Relaxed structures: R-3m TlBiTe2(01-12) on R-3m KNdS2(10-14)

2 cells of TlBiTe2(01-12) on 2 of KNdS2(10-14), with [01-1-1] along [1-210]; the film is strained by +1.4% and −3.6% in the plane and +1.6% along its normal. The learned potential PET-MAD placed the film on the substrate, for up to three pairs of terminations. DFT then relaxed up to 6 Å on each side of the interface, with the rest of the substrate held and the rest of the film rigid, and the same atoms of each slab alone.

The interface (12 Bi, 12 K, 12 Nd, 24 S, 24 Te and 12 Tl atoms), relaxed in r2SCAN+rVV10:
96
Lattice="8.3442 0 0 0 8.7373 0 0 0 56" pbc="T T F"
S 0.002 1.05 7.609
S 4.174 1.05 7.609
K 2.09 7.376 7.667
K 6.262 7.376 7.667
Nd 2.086 2.894 7.867
Nd 6.258 2.894 7.867
S 0.001 4.919 7.907
S 4.173 4.919 7.907
S 2.085 3.065 10.677
S 6.257 3.065 10.677
K -0.001 0.676 10.791
K 4.172 0.676 10.791
Nd 4.17 5.086 10.777
Nd 8.342 5.086 10.777
S 2.082 7.044 10.936
S 6.254 7.044 10.936
S 0 5.183 13.711
S 4.172 5.183 13.711
K 2.086 2.761 13.868
K 6.258 2.761 13.868
Nd 2.086 7.129 13.868
Nd 6.258 7.129 13.868
S 0 0.339 14.025
S 4.172 0.339 14.025
S 2.086 7.175 16.726
S 6.258 7.175 16.726
Nd 0 0.384 16.883
Nd 4.172 0.384 16.883
K 0 4.753 16.883
K 4.172 4.753 16.883
S 2.086 2.331 17.04
S 6.258 2.331 17.04
S 4.174 0.442 19.755
S 8.339 0.443 19.75
K 2.088 6.772 19.838
Nd 2.087 2.371 19.907
Nd 6.253 2.365 19.929
S 4.185 4.346 20.048
S 8.326 4.348 20.03
K 6.253 6.785 19.964
S 2.076 2.483 22.712
S 6.258 2.504 22.794
Nd 0.015 4.481 22.783
Nd 4.15 4.48 22.817
S 2.079 6.36 22.876
K 4.183 0.037 23.005
K 8.324 0.033 22.958
S 6.261 6.27 23.312
Te 2.107 4.412 25.788
Te 2.034 0.064 25.863
Tl 7.571 4.472 27.425
Tl 7.58 0.043 27.487
Bi 3.032 6.62 27.646
Bi 2.978 2.246 27.666
Te 4.637 0.049 29.509
Te 4.65 4.423 29.495
Te 0.752 6.602 29.549
Te 0.713 2.256 29.578
Bi 2.244 0.068 31.418
Tl 6.221 2.245 31.378
Bi 2.253 4.43 31.424
Tl 6.231 6.613 31.366
Te 7.998 0.06 33.328
Te 3.457 2.246 33.255
Te 7.998 4.428 33.328
Te 3.457 6.614 33.255
Tl 5.094 0.065 35.187
Bi 0.922 2.248 35.184
Tl 5.094 4.434 35.187
Bi 0.922 6.617 35.184
Te 2.192 0.061 37.035
Te 2.192 4.43 37.035
Te 6.733 2.244 37.109
Te 6.733 6.613 37.109
Bi 8.002 0.064 38.965
Tl 3.829 2.25 38.968
Bi 8.002 4.433 38.965
Tl 3.829 6.618 38.968
Te 0.927 2.246 40.816
Te 0.927 6.614 40.816
Te 5.468 0.06 40.89
Te 5.468 4.428 40.89
Tl 2.564 0.065 42.748
Bi 6.737 2.248 42.746
Tl 2.564 4.434 42.748
Bi 6.737 6.617 42.746
Te 8.149 0.061 44.646
Te 4.27 2.248 44.57
Te 8.149 4.43 44.646
Te 4.27 6.616 44.57
Bi 5.804 0.061 46.5
Bi 5.804 4.429 46.5
Tl 1.305 2.251 46.69
Tl 1.305 6.62 46.69
Te 6.788 2.245 48.323
Te 6.788 6.614 48.323

The strained slab of R-3m TlBiTe2(01-12) alone (12 Bi, 24 Te and 12 Tl atoms), relaxed in r2SCAN+rVV10:
48
Lattice="8.3442 0 0 0 8.7373 0 0 0 35.84" pbc="T T F"
Te 2.017 0.084 6.664
Te 2.017 4.453 6.664
Tl 7.624 0.085 8.36
Tl 7.624 4.454 8.361
Bi 2.973 2.269 8.489
Bi 2.973 6.638 8.489
Te 4.591 0.084 10.342
Te 4.591 4.453 10.342
Te 0.718 2.269 10.438
Te 0.718 6.637 10.438
Tl 6.198 2.268 12.234
Tl 6.198 6.636 12.234
Bi 2.236 0.085 12.287
Bi 2.236 4.454 12.287
Te 3.419 2.269 14.123
Te 3.419 6.638 14.123
Te 7.96 0.083 14.197
Te 7.96 4.452 14.197
Tl 5.056 0.089 16.055
Bi 0.884 2.272 16.052
Tl 5.056 4.457 16.055
Bi 0.884 6.64 16.052
Te 2.154 0.085 17.903
Te 2.154 4.453 17.903
Te 6.695 2.267 17.977
Te 6.695 6.636 17.977
Bi 7.963 0.087 19.833
Tl 3.791 2.273 19.835
Bi 7.963 4.456 19.833
Tl 3.791 6.642 19.835
Te 0.889 2.269 21.684
Te 0.889 6.638 21.684
Te 5.43 0.083 21.758
Te 5.43 4.452 21.758
Tl 2.526 0.089 23.616
Bi 6.699 2.272 23.613
Tl 2.526 4.457 23.616
Bi 6.699 6.64 23.613
Te 4.232 2.271 25.438
Te 4.232 6.64 25.438
Te 8.111 0.085 25.514
Te 8.111 4.453 25.514
Bi 5.766 0.084 27.368
Bi 5.766 4.453 27.368
Tl 1.267 2.274 27.558
Tl 1.267 6.643 27.558
Te 6.75 2.269 29.191
Te 6.75 6.637 29.191
